Relaxed crystal structures

Zr3PtN (Cmcm), relaxed in r2SCAN:
{"group": "Cmcm", "cell": {"a": 3.365, "b": 11.409, "c": 8.923}, "sites": [["Zr", "4c", 0, 0.0546, 0.25], ["Zr", "8f", 0, 0.371, 0.0553], ["Pt", "4c", 0, 0.7501, 0.25], ["N", "4a", 0, 0, 0]]}

Sc3InN (Pm-3m), relaxed in PBEsol:
{"group": "Pm-3m", "cell": {"a": 4.416}, "sites": [["Sc", "3c", 0, 0.5, 0.5], ["In", "1a", 0, 0, 0], ["N", "1b", 0.5, 0.5, 0.5]]}

Hf3ZrN (Pmn21), relaxed in r2SCAN:
{"group": "Pmn2_1", "cell": {"a": 6.429, "b": 5.652, "c": 5.149}, "sites": [["Zr", "2a", 0, 0.1675, 0], ["Hf", "2a", 0, 0.8284, 0.4939], ["Hf", "4b", 0.2503, 0.3506, 0.4967], ["N", "2a", 0, 0.5021, 0.2485]]}
